Relaxed structures: InSb on amorphous SiO2

The learned potential PET-MAD made the oxide and the electrode by melting and quenching. DFT then relaxed the atoms toward forces of 0.1 eV/Å.

A periodic stack of oxide and electrode (In22O68Sb22Si34), relaxed in r2SCAN:
146
Lattice="10.5 0 0 0 10.5 0 0 0 26.3538" pbc="T T T"
Si 5.084 1.338 0.05
O 1.483 3.441 0.018
Si 1.944 7.554 0.148
O 6.219 7.957 0.201
O 3.666 2.034 0.338
O 1.473 6.006 0.294
Si 4.747 8.694 0.351
O 8.711 9.079 0.385
O 7.999 3.427 0.612
Si 2.462 2.786 1.102
Si 7.601 8.146 1.075
O 6.145 1.626 1.226
O 1.539 8.526 1.385
O 8.389 6.797 1.59
Si 7.497 2.333 1.772
O 1.507 1.776 1.917
O 4.389 8.843 1.911
O 8.589 1.166 2.128
O 3.096 3.853 2.155
O 7.062 8.87 2.407
Si 1.26 9.071 2.912
O 10.184 9.578 2.901
Si 5.551 8.994 2.982
Si 8.686 6.404 3.133
O 7.104 2.992 3.216
Si 9.262 0.353 3.394
Si 1.429 1.419 3.498
O 2.039 10.389 3.513
O 9.877 5.328 3.602
O 5.533 10.441 3.674
Si 3.218 3.823 3.779
O 7.306 5.903 3.826
O 1.833 7.828 3.806
O 10.39 1.363 4.03
O 5.288 7.769 3.968
O 4.707 3.412 4.227
O 9.318 7.518 4.206
O 2.234 2.602 4.287
O 2.889 5.322 4.327
O 8.094 10.464 4.495
Si 6.223 3.011 4.596
Si 2.396 6.768 4.906
Si 6.513 0.076 4.968
Si 10.015 6.242 5.021
O 6.294 1.607 5.437
Si 7.28 5.64 5.445
O 6.8 4.113 5.638
Si 5.221 7.837 5.571
O 0.977 6.389 5.693
O 3.618 7.439 5.804
O 5.908 9.335 5.923
O 8.814 5.776 6.044
O 6.224 6.679 6.118
In 10.156 9.681 7.205
Sb 1.023 1.863 8.181
Sb 4.188 2.501 8.585
Sb 7.476 8.976 8.93
In 8.576 1.456 9.113
In 6.842 3.795 9.137
In 10.422 7.304 9.058
Sb 10.363 4.238 9.256
Sb 2.914 8.209 9.273
In 2.941 5.132 9.388
Sb 5.629 6.545 9.356
In 4.88 10.261 9.368
Sb 0.793 10.207 10.084
In 3.676 2.266 11.393
In 8.755 8.733 11.508
In 0.984 3.385 11.779
Sb 8.075 1.146 12.117
Sb 5.834 7.276 12.254
In 3.123 8.227 12.444
Sb 5.339 0.293 12.632
Sb 5.021 4.515 12.592
In 8.766 6.153 12.824
In 1.8 0.233 12.957
Sb 1.314 5.986 12.991
In 7.641 3.67 13.542
Sb 10.204 2.142 14.05
In 9.556 9.511 14.234
Sb 3.368 5.095 14.906
Sb 6.888 6.868 15.211
In 4.965 0.883 15.562
In 0.849 7.254 15.676
Sb 2.433 2.499 15.822
Sb 3.401 8.858 15.913
Sb 7.279 9.551 16.081
Sb 6.9 2.924 16.276
Sb 9.534 5.152 16.656
In 0.976 10.133 16.846
In 9.457 1.747 17.038
In 6.113 5.417 17.682
In 3.469 6.412 17.66
In 9.298 8.374 17.782
Sb 1.095 3.622 18.065
Sb 8.538 6.01 19.195
In 1.081 6.434 19.338
O 3.033 9.782 20.182
O 3.076 2.128 20.36
O 4.341 4.628 20.398
O 7.556 0.501 20.463
O 4.736 7.389 20.548
O 9.661 9.239 20.633
O 5.534 2.355 20.932
Si 4.217 8.907 20.932
Si 2.67 0.689 20.988
O 5.319 10.119 20.984
O 1.06 0.662 21.134
Si 4.123 3.158 21.089
Si 6.218 0.951 21.288
Si 8.311 9.871 21.35
Si 4.638 5.938 21.353
Si 0.091 10.046 21.75
O 7.262 8.807 21.995
O 5.937 5.46 22.279
O 3.359 6 22.371
O 3.645 8.635 22.429
O 9.252 0.162 22.468
O 3.422 0.682 22.458
O 3.581 3.451 22.612
O 6.78 1.166 22.808
O 0.873 9.11 22.795
Si 3.813 9.906 23.411
Si 3.291 4.813 23.488
Si 6.653 8.686 23.52
O 5.401 9.735 23.823
Si 6 5.684 23.933
O 5.994 7.294 23.925
Si 7.119 1.679 24.302
O 8.113 2.955 24.309
O 1.868 4.855 24.261
O 8.038 8.82 24.334
Si 1.127 9.339 24.381
O 4.585 5.059 24.479
O 2.635 9.964 24.541
O 7.23 5.203 24.908
O 5.688 1.961 25.027
O 10.376 10.176 24.998
O 1.13 7.943 25.155
O 7.901 0.653 25.283
Si 8.816 9.836 25.316
O 9.862 4.686 25.445
Si 8.325 4.084 25.466
Si 0.998 4.787 25.656
O 3.54 7.77 26.139
O 4.85 10.241 26.239

A periodic stack of oxide and electrode (In22O68Sb22Si34), relaxed in r2SCAN:
146
Lattice="10.5 0 0 0 10.5 0 0 0 27.3975" pbc="T T T"
O 1.207 6.633 0.035
O 3.419 0.761 0.152
O 2.46 4.328 0.675
O 5.058 9.311 0.926
O 9.814 8.313 1.127
Si 6.456 8.527 1.069
Si 0.289 7.034 1.321
O 7.598 9.608 1.421
Si 4.013 10.449 1.389
O 9.934 5.676 1.584
O 9.822 0.344 2.03
O 1.456 2.088 1.98
O 2.755 9.641 2.022
Si 2.204 3.552 2.096
Si 9.063 9.415 2.07
O 6.299 7.386 2.248
O 4.738 1.056 2.33
O 9.659 3.067 2.461
O 1.21 7.51 2.585
Si 0.013 1.674 2.653
Si 10.139 4.595 2.78
O 3.577 3.31 2.906
O 3.739 7.321 2.935
O 1.248 4.485 3.019
Si 2.498 8.376 2.997
Si 5.222 7.714 3.409
Si 4.316 2.021 3.549
O 8.811 8.821 3.573
O 5.333 9.354 3.715
O 9.429 5.311 4.011
O 0.257 1.236 4.215
O 5.56 2.641 4.402
O 3.392 1.138 4.545
O 2.391 9.044 4.473
O 8.294 2.667 4.666
O 7.021 4.917 5.044
O 5.477 7.391 5.008
Si 6.824 3.278 5.128
Si 8.588 8.722 5.18
Si 8.544 5.521 5.329
Si 5.594 9.031 5.315
Si 2.956 10.3 5.349
O 8.611 7.136 5.647
Si 0.131 0.588 5.697
O 7.139 9.336 5.71
O 9.743 9.712 5.778
O 4.347 9.751 6.107
O 1.647 0.245 6.232
Si 8.793 2.874 6.246
O 9.219 4.463 6.425
O 9.889 1.746 6.627
O 7.177 2.827 6.711
In 2.301 3.844 7.452
Sb 3.464 6.34 8.687
In 10.182 8.765 8.947
In 6.329 1.158 9.305
In 4.489 9.099 9.523
Sb 0.768 6.028 9.609
In 9.278 0.997 9.79
Sb 3.499 2.452 9.919
Sb 7.23 4.864 10.022
Sb 1.969 10.492 10.118
In 0.627 3.24 10.62
Sb 4.897 6.096 11.172
Sb 8.053 8.985 11.428
Sb 7.294 2.762 12.029
In 8.975 5.969 12.025
In 5.714 0.058 12.44
In 1.239 7.181 12.416
In 4.228 3.482 12.599
Sb 2.801 9.779 12.763
Sb 9.941 9.882 13.32
In 9.973 2.426 13.375
In 6.547 6.97 13.515
In 2.316 1.863 14.202
Sb 2.087 4.991 14.217
In 6.81 4.05 14.626
In 9.643 5.111 14.791
Sb 6.866 0.598 15.093
Sb 8.914 8.163 15.401
Sb 5.04 8.546 15.447
In 4.534 5.513 15.618
Sb 1.986 8.222 15.743
In 9.241 1.867 16.42
Sb 5.154 2.204 16.755
Sb 1.527 1.164 16.972
In 1.837 4.092 17.255
In 7.809 4.985 17.721
In 10.449 6.242 17.804
In 6.385 7.409 17.852
Sb 9.536 9.161 18.012
In 4.257 10.126 18.12
Sb 4.186 5.422 18.467
Sb 2.44 7.72 18.511
Sb 7.398 2.273 18.6
Sb 7.073 9.739 19.314
O 0.061 3.616 20.191
O 2.373 2.524 20.944
O 4.814 1.314 21.181
Si 0.782 2.524 21.23
O 5.993 6.035 21.244
O 0.216 1.002 21.304
O 10.435 8.719 21.418
O 8.476 4.64 21.495
Si 10.092 4.551 21.494
Si 3.786 2.518 21.704
O 4.488 3.946 21.784
O 0.146 6.064 21.781
Si 7.428 5.769 22.018
O 8.29 7.133 22.085
Si 0.083 10.157 22.211
Si 9.889 7.429 22.26
O 0.346 3.489 22.508
Si 5.174 5.237 22.454
Si 4.764 0.647 22.691
O 4.051 9.701 22.826
O 1.42 10.039 23.123
O 9.217 10.184 23.121
O 3.671 1.815 23.187
O 6.603 5.093 23.298
O 4.038 5.925 23.35
O 6.126 0.76 23.55
Si 2.764 9.495 23.83
O 10.03 7.855 23.853
O 2.658 7.936 24.243
Si 9.065 9.095 24.348
O 10.233 2.046 24.641
O 7.622 8.395 24.593
Si 3.706 6.778 24.69
O 5.1 7.485 25.137
Si 6.213 0.901 25.179
O 3.071 10.338 25.163
O 7.68 1.479 25.594
Si 6.361 8.37 25.617
O 9.461 10.042 25.628
Si 9.285 1.18 25.699
O 4.917 1.752 25.679
O 2.205 2.223 25.812
O 3.04 5.8 25.817
O 5.98 9.929 25.803
Si 0.658 2.684 25.873
Si 3.412 1.171 26.007
O 0.774 4.3 26.09
Si 1.88 5.262 26.845
O 10.137 1.882 26.95
O 6.796 7.795 27.068

A periodic stack of oxide and electrode (In22O68Sb22Si34), relaxed in r2SCAN:
146
Lattice="10.5 0 0 0 10.5 0 0 0 27.7148" pbc="T T T"
Si 2.606 5.46 0.113
O 0.299 2.178 0.445
Si 1.185 9.641 0.451
O 1.085 5.566 0.691
Si 10.495 6.771 0.703
O 0.745 8.178 0.919
O 3.529 4.642 1.188
O 6.073 8.567 1.198
Si 3.659 3.011 1.298
O 1.272 0.12 1.732
Si 0.935 1.705 1.876
O 9.398 6.693 1.874
O 4.971 2.418 2.027
O 2.333 2.494 2.084
O 6.79 0.406 2.368
Si 6.546 9.284 2.558
Si 6.011 1.695 3.03
O 10.358 1.942 3.064
O 7.902 8.539 3.133
Si 9.019 7.342 3.3
O 5.226 9.116 3.515
O 6.915 2.886 3.667
O 8.405 6.099 4.133
O 10.413 7.736 4.088
O 2.869 0.127 4.304
O 5.276 1.031 4.32
Si 4.434 10.158 4.484
Si 10.085 2.345 4.624
O 4.17 4.602 4.643
O 10.131 3.98 4.667
O 1.862 5.917 4.968
Si 9.155 5.161 5.231
O 8.605 1.984 5.291
Si 7.288 3.016 5.261
Si 0.732 7.043 5.344
O 0.772 1.585 5.43
Si 2.263 0.964 5.621
Si 3.328 5.66 5.637
O 3.292 2.206 5.836
Si 4.29 3.465 5.864
O 7.894 4.393 5.892
O 4.429 9.435 5.939
O 5.844 2.974 6.059
O 10.067 6.173 6.129
O 3.837 7.117 6.105
O 1.508 8.174 6.181
Si 2.991 8.808 6.66
O 2.318 10.387 6.82
O 3.588 4.569 6.902
In 6.043 7.627 6.87
Sb 5.836 1.301 8.813
Sb 8.758 9.396 8.773
Sb 3.479 8.203 9.142
In 3.868 3.234 9.792
In 0.793 8.878 9.87
Sb 1.19 2.034 9.973
In 5.153 5.843 9.983
Sb 7.438 3.383 10.14
Sb 7.481 7.7 10.64
In 8.975 1.048 10.666
Sb 4.934 9.985 10.789
In 9.511 5.853 11.509
In 2.382 0.396 12
In 1.087 3.931 12.043
Sb 5.562 3.032 12.307
Sb 0.865 8.42 12.655
In 2.682 6.184 12.767
Sb 5.523 5.842 12.987
Sb 9.171 0.576 13.431
In 7.871 8.437 13.52
Sb 5.235 9.239 14.521
In 6.914 1.918 14.608
In 0.014 2.948 14.636
Sb 2.667 1.453 14.706
Sb 9.255 5.987 14.665
In 3.854 4.176 15.099
In 2.26 8.82 15.417
In 1.667 5.95 15.755
Sb 6.871 4.761 15.905
In 9.278 8.793 16.429
In 5.504 7.243 16.523
Sb 6.623 -0.001 16.712
In 0.759 0.3 17.101
In 4.152 1.324 17.258
Sb 9.582 2.591 17.352
In 9.602 6.444 18.113
Sb 1.111 4.366 18.226
In 4.316 4.091 18.413
Sb 3.342 6.826 18.682
Sb 7.238 4.782 18.821
Sb 2.855 9.825 18.82
Sb 6.184 7.488 19.258
In 2.774 2.144 19.948
O 7.611 1.45 20.472
O 9.972 2.625 20.951
O 10.089 10.437 21.006
Si 9.124 1.252 21.175
O 0.099 7.69 21.348
O 0.685 4.985 21.652
O 5.872 0.071 21.919
Si 6.889 1.338 21.976
Si 10.362 9.171 22.035
Si 10.399 3.63 22.143
Si 0.689 6.485 22.305
O 8.397 1.198 22.651
O 2.169 6.97 22.783
O 8.968 9.06 22.83
O 6.128 2.437 22.928
O 9.119 4.152 23.025
O 3.893 8.998 22.961
O 1.192 9.377 22.992
O 0.788 2.709 23.155
Si 5.224 9.863 23.246
Si 2.458 8.424 23.472
O 10.243 6.405 23.631
O 6.46 8.977 23.831
Si 8.056 9.175 24.14
O 4.814 0.591 24.244
Si 9.539 5.096 24.293
Si 5.514 2.064 24.408
Si 0.724 2.801 24.778
O 8.274 0.049 24.941
O 4.529 3.214 24.959
O 0.187 4.298 25.126
O 8.582 8.042 25.117
O 2.547 8.243 25.088
O 8.296 5.487 25.245
O 2.159 2.399 25.355
O 10.236 1.782 25.513
O 6.595 1.902 25.597
Si 3.349 3.196 26.068
Si 8.366 6.85 26.138
Si 7.483 0.696 26.184
O 2.792 4.669 26.421
O 4.811 8.433 26.456
Si 3.225 8.279 26.565
O 6.721 9.98 26.892
Si 10.052 1.282 27.031
O 9.692 6.728 27.031
O 7.042 7.202 26.981
O 0.081 10.254 27.151
O 8.465 1.324 27.297
Si 6.169 8.536 27.307
O 2.602 9.524 27.395
O 3.741 2.471 27.469
O 3.033 6.962 27.475

A periodic stack of oxide and electrode (In22O68Sb22Si34), relaxed in r2SCAN:
146
Lattice="10.5 0 0 0 10.5 0 0 0 26.7229" pbc="T T T"
O 3.98 9.026 0.078
Si 7.987 4.278 0.268
O 6.699 5.25 0.32
O 0.666 3.022 0.719
Si 5.193 5.694 0.716
O 9.331 4.992 0.806
O 3.22 2.402 1.026
O 9.279 9.758 1.075
O 7.79 2.976 1.212
O 1.342 5.498 1.331
Si 0.173 4.38 1.46
O 5.127 7.103 1.524
Si 4.047 8.314 1.548
O 4.569 4.568 1.682
O 2.599 7.744 1.958
O 5.539 2.146 2.12
Si 4.208 3.059 2.113
O 10.442 7.598 2.065
Si 1.344 6.813 2.284
Si 9.824 9.047 2.421
Si 7.037 2.542 2.577
O 4.453 9.433 2.619
O 10.436 4.156 3.057
O 0.521 9.81 3.185
O 7.878 1.377 3.35
O 8.532 9.027 3.394
O 3.482 3.134 3.548
O 6.882 3.769 3.651
O 1.386 6.238 3.814
O 7.83 6.505 3.752
O 1.327 1.629 3.858
Si 4.911 9.625 4.149
Si 0.57 4.928 4.349
Si 7.634 8.056 4.285
O 5.315 0.677 4.361
O 6.134 8.587 4.417
Si 0.713 0.263 4.482
Si 2.38 2.608 4.603
Si 8.384 1.269 4.913
O 9.746 0.505 5.103
O 1.56 3.922 5.146
Si 7.106 3.638 5.261
O 9.872 5.44 5.312
Si 8.405 6.091 5.251
O 3.763 9.372 5.255
O 8.491 2.802 5.453
O 1.566 10.229 5.724
O 3.042 1.754 5.79
O 8.282 7.648 5.772
O 7.3 0.566 5.911
Si 5.762 1.151 5.868
O 5.888 2.787 5.913
O 7.327 5.085 5.931
In 3.908 6.47 6.081
Si 3.137 0.118 6.278
O 4.763 0.476 6.916
Sb 1.315 7.263 8.101
Sb 5.864 7.213 8.437
In 1.14 2.23 8.77
In 2.807 9.849 8.841
In 9.053 0.827 8.903
Sb 3.642 3.577 9.33
Sb 6.356 2.318 9.384
Sb 9.44 8.418 9.356
In 0.043 4.936 9.53
Sb 7.359 5.167 9.741
Sb 3.442 6.523 9.878
In 5.527 9.629 10.05
Sb 1.835 0.509 11.377
In 7.776 10.019 11.927
Sb 10.466 8.856 12.008
Sb 7.313 2.445 12.13
In 10.139 2.236 12.238
In 3.811 3.801 12.344
In 6.116 5.614 12.46
Sb 0.865 4.995 12.612
Sb 4.642 8.24 12.648
Sb 8.776 6.345 13.365
Sb 3.402 1.087 13.793
In 2.134 7.348 13.962
Sb 6.656 9.082 14.524
In 6.319 1.561 14.814
In 1.464 3.067 14.912
Sb 9.411 1.594 15.115
In 1.043 10.062 15.172
In 8.505 4.42 15.642
In 9.65 7.791 15.74
In 4.119 9.702 16.383
Sb 3.471 6.654 16.578
In 5.833 4.842 17.018
Sb 4.652 2.084 17.201
In 6.859 7.664 17.263
Sb 1.894 4.348 17.423
In 9.266 10.421 17.757
Sb 9.826 5.702 17.933
Sb 1.812 0.36 18.002
In 1.171 7.989 18.184
Sb 6.255 10.385 18.401
In 3.857 8.725 19.605
O 5.485 4.367 19.817
O 3.184 2.597 20.796
O 8.05 3.566 20.772
O 0.391 3.592 20.88
Si 4.276 3.862 20.879
Si 6.639 4.362 21.052
O 2.98 4.895 21.089
O 9.591 1.391 21.329
Si 1.962 3.598 21.38
O 0.493 9.48 21.373
Si 9.445 3.012 21.465
O 6.973 5.873 21.547
O 9.123 7.374 21.648
O 5.471 3.692 22.036
Si 10.321 0.261 22.218
Si 10.146 8.419 22.326
Si 7.906 6.744 22.544
O 1.823 3.343 22.972
O 9.227 3.325 23.03
O 9.341 9.703 23.022
O 0.818 0.921 23.31
O 7.208 8.005 23.285
O 0.518 7.597 23.413
O 8.487 5.773 23.688
O 2.771 5.515 23.863
Si 1.766 4.314 24.248
Si 9.187 4.42 24.217
O 3.835 7.797 24.415
O 5.499 9.801 24.471
O 0.232 4.728 24.581
Si 6.858 8.85 24.624
O 1.656 9.453 24.835
Si 1.038 0.439 24.855
Si 0.882 8.034 24.945
Si 3.209 6.47 25.075
Si 4.723 8.701 25.409
O 7.918 9.712 25.438
O 8.319 3.854 25.452
O 10.127 0.44 25.63
O 2.402 3.779 25.619
O 2.008 1.328 25.745
O 1.797 6.968 25.726
O 6.118 7.849 25.695
O 10.029 8.261 25.786
O 4.223 5.832 26.141
Si 9.322 9.666 26.196
Si 2.054 2.628 26.689

A periodic stack of oxide and electrode (In22O68Sb22Si34), relaxed in r2SCAN:
146
Lattice="10.5 0 0 0 10.5 0 0 0 27.3422" pbc="T T T"
O 5.868 4.356 0.037
Si 0.893 6.022 0.204
O 1.494 1.751 0.425
Si 0.555 3.092 0.605
O 4.785 8.038 0.654
O 7.605 9.619 0.654
O 1.115 4.571 0.905
O 1.06 9.668 0.865
O 0.44 7.127 1.308
Si 5.777 5.094 1.462
O 4.285 5.71 1.647
O 7.03 6.196 1.573
O 9.971 2.859 1.8
Si 4.139 7.317 1.943
Si 1.161 8.447 1.933
O 2.674 7.943 2.211
Si 7.687 10.044 2.183
O 6.423 0.587 2.305
O 9.157 0.165 2.494
O 6.327 4.329 2.826
Si 7.474 5.537 3.033
O 8.983 4.96 3.111
O 7.437 8.85 3.245
Si 9.749 3.545 3.261
O 5.006 7.552 3.254
O 0.48 9.005 3.312
Si 5.708 0.708 3.727
Si 10.256 10.427 3.682
O 0.942 1.065 3.847
O 4.415 1.653 3.931
O 0.716 3.676 3.993
Si 6.305 8.02 4.116
O 8.884 2.599 4.249
O 7.172 6.565 4.221
O 5.323 9.741 4.363
O 6.83 1.252 4.748
Si 1.138 2.357 4.867
O 9.405 0.092 5.076
Si 3.942 1.684 5.513
O 2.595 2.556 5.519
Si 9.133 1.646 5.565
In 1.724 6.573 5.745
O 5.88 8.025 5.733
O 3.731 0.165 6.022
O 0.088 2.164 6.102
In 4.847 5.834 6.146
Si 4.99 9.472 6.125
Si 6.54 1.35 6.346
O 5.189 2.297 6.433
O 8.038 1.833 6.774
O 6.179 10.376 6.883
Sb 7.347 5.278 7.809
Sb 3.471 8.327 7.942
Sb 1.035 5.232 8.401
Sb 9.405 7.152 8.413
Sb 5.184 6.429 9.317
Sb 0.311 2.701 9.596
In 7.925 3.264 9.911
Sb 4.607 9.995 10.248
Sb 7.478 0.287 10.329
In 3.177 2.1 10.544
In 2.782 5.194 10.63
In 8.742 8.126 11.051
In 5.517 3.668 11.42
In 6.004 7.576 11.927
Sb 0.423 3.76 12.299
In 8.143 5.231 12.266
Sb 0.419 9.424 12.421
In 9.3 1.342 12.639
Sb 3.255 6.862 12.891
In 6.35 0.228 13.118
In 3.37 9.873 13.12
Sb 2.624 2.26 13.544
Sb 7.066 2.892 14.118
In 4.403 4.514 14.238
In 9.067 9.385 14.596
Sb 0.683 6.159 14.843
Sb 8.172 6.568 14.954
In 6.086 9.075 15.536
In 4.328 6.912 16.184
In 1.859 1.133 16.422
Sb 1.689 8.299 16.527
Sb 4.784 1.319 16.665
In 8.106 2.66 16.869
Sb 0.788 4.111 16.949
Sb 9.673 0.303 17.033
In 3.735 4.037 17.107
In 7.716 5.307 17.631
In 10.165 6.795 17.903
Sb 7.515 9.051 18.149
Sb 5.247 5.944 18.783
Sb 6.432 1.147 18.88
O 8.982 4.226 20.118
O 0.951 2.848 20.482
O 0.873 5.599 20.45
Si 0.048 4.184 20.709
In 6.042 8.191 20.776
O 2.127 0.415 21.434
O 2.148 8.052 21.478
Si 1.229 1.783 21.71
Si 8.413 4.565 21.659
Si 1.587 6.486 21.672
O 8.312 6.19 21.777
O 9.255 8.609 21.805
O 10.237 1.05 21.889
O 7.089 3.866 22.247
O 2.723 5.426 22.168
O 9.9 4.135 22.262
Si 2.026 9.504 22.299
Si 9.717 10.077 22.444
Si 9.324 7.169 22.609
O 0.362 6.684 22.693
O 2.003 2.811 22.806
O 4.512 3.601 23.029
O 0.605 9.561 23.127
O 8.312 10.408 23.141
Si 2.968 4.135 23.159
Si 6.069 3.315 23.416
O 3.081 9.677 23.509
O 6.415 1.728 23.637
O 8.853 7.034 24.142
Si 7.706 0.931 24.214
O 8.912 1.975 24.566
O 2.725 4.89 24.615
O 6.364 4.05 24.811
O 2.188 7.664 24.807
Si 2.649 9.238 25.022
Si 2.906 6.31 25.416
O 7.45 0.064 25.555
O 4.477 6.678 25.617
Si 8.998 6.728 25.729
O 1.614 10.273 25.759
O 3.993 9.269 25.903
O 6.438 8.274 25.993
Si 9.222 2.183 26.141
O 7.902 5.609 26.158
Si 7.039 4.242 26.265
O 10.388 6.106 26.28
O 8.93 8.247 26.318
Si 4.92 8.041 26.398
O 10.381 3.248 26.468
Si 7.647 9.224 26.462
O 7.867 2.897 26.705
O 9.836 0.768 26.754
O 2.359 6.285 26.933
Si 0.898 0.349 27.119

A periodic stack of oxide and electrode (In22O68Sb22Si34), relaxed in r2SCAN:
146
Lattice="10.5 0 0 0 10.5 0 0 0 25.3053" pbc="T T T"
Si 6.492 10.056 0.009
Si 6.347 4.84 0.386
Si 3.548 5.881 0.427
O 8.701 2.612 0.506
O 2.655 4.54 0.7
Si 3.787 0.173 0.927
O 5.045 5.595 0.906
O 5.165 9.784 0.902
O 7.75 9.982 1.011
O 0.316 5.559 1.086
Si 0.043 7.155 1.054
O 8.928 7.333 1.131
O 2.55 9.688 1.231
O 0.619 2.887 1.387
O 3.019 7.059 1.363
O 7.478 5.071 1.53
Si 1.289 4.371 1.56
Si 9.615 2.409 1.824
O 3.819 1.337 2.064
Si 2.416 8.339 2.109
Si 8.101 6.413 2.183
O 0.826 7.982 2.229
O 9.504 0.859 2.379
Si 8.035 0.107 2.476
O 7.022 1.352 2.656
O 9.066 3.432 2.95
O 6.895 7.231 2.88
O 1.527 4.521 3.158
O 5.311 3.221 3.34
O 9.265 6.169 3.29
O 3.261 8.621 3.442
Si 4.126 2.049 3.497
O 7.747 9.555 3.689
Si 6.42 2.126 3.939
O 2.738 2.474 4.216
Si 7.017 8.158 4.212
O 5.159 1.173 4.471
Si 1.571 3.587 4.481
Si 9.068 3.401 4.572
O 0.121 2.872 4.835
O 5.514 8.257 4.838
O 7.673 2.562 4.893
Si 9.303 6.332 4.9
Si 3.849 8.311 4.935
O 8.115 7.426 5.221
In 1.245 10.41 5.243
O 3.082 6.898 5.332
O 8.905 4.811 5.36
O 0.305 6.683 5.444
O 1.933 4.57 5.699
O 3.322 9.473 5.895
Si 1.791 6.171 6.038
Sb 9.442 0.054 7.465
In 1.486 1.866 8
In 3.308 9.858 8.058
Sb 5.516 1.172 8.22
Sb 8.333 2.695 8.379
Sb 2.026 6.277 8.631
In 6.394 5.052 8.699
Sb 4.88 7.554 8.667
Sb 4.022 3.45 8.929
Sb 8.807 6.638 9.112
In 7.326 9.28 9.053
Sb 0.722 8.942 9.171
In 0.137 4.127 9.385
In 6.963 1.725 10.836
In 1.866 1.531 10.942
In 9.215 10.3 11.251
In 4.971 8.059 11.549
Sb 7.6 6.65 11.792
Sb 4.083 3.391 12.104
Sb 4.569 0.347 12.24
Sb 0.199 3.792 12.344
In 1.971 9.21 12.316
Sb 7.738 3.867 12.584
Sb 0.841 6.572 12.766
In 3.907 6.029 13.052
In 7.248 0.164 13.42
Sb 0.404 0.969 13.438
In 9.116 8.311 13.563
In 3.192 2.475 14.844
Sb 3.648 9.449 15.373
In 7.201 3.927 15.535
In 1.752 6.34 15.514
Sb 4.645 5.171 15.911
Sb 7.432 1.127 16.111
In 5.869 7.801 16.24
Sb 8.65 8.355 16.436
Sb 0.981 3.809 16.501
In 10.474 1.022 16.617
In 9.2 5.489 16.584
Sb 4.694 1.071 16.945
Sb 1.283 8.793 16.94
In 2.898 5.415 18.423
In 3.855 8.477 18.438
O 7.316 9.854 19.553
O 9.154 1.275 19.832
O 1.52 1.595 20.016
O 6.519 6.987 20.019
O 6.689 2.011 20.266
O 4.141 2.333 20.272
Si 7.7 0.747 20.392
Si 6.851 8.529 20.436
O 1.044 5.45 20.603
Si 0.002 1.636 20.657
O 5.659 4.481 20.697
Si 2.792 1.886 21.032
Si 5.51 2.877 20.972
Si 6.283 5.883 21.249
O 10.313 3.139 21.306
O 5.793 9.221 21.519
O 8.003 8.368 21.631
O 0.081 0.467 21.748
Si 1.025 4.158 21.675
O 2.86 7.01 21.752
O 2.327 3.217 21.851
O 7.702 5.452 21.927
Si 1.353 6.479 21.877
O 7.704 0.387 22.006
O 3.139 0.661 22.037
O 0.435 7.745 22.248
O 5.328 6.655 22.325
Si 7.12 9.439 22.522
O 5.359 2.622 22.588
O 1.105 5.222 22.931
Si 3.95 7.289 22.92
Si 0.052 0.275 23.33
O 3.784 8.873 23.341
O 7.742 2.638 23.378
Si 3.041 10.328 23.43
Si 8.252 5.55 23.453
Si 10.11 8.007 23.628
O 8.917 6.969 23.697
O 9.546 9.545 23.685
O 1.472 10.183 23.777
Si 6.249 2.407 23.93
O 9.34 4.409 23.916
O 10.209 1.733 23.95
O 6.79 9.069 24.052
O 3.552 6.386 24.202
Si 9.068 2.845 24.254
O 6.93 5.525 24.362
O 6.246 0.939 24.547
O 3.596 0.699 24.698
O 0.54 7.744 24.93
O 5.905 3.358 25.2
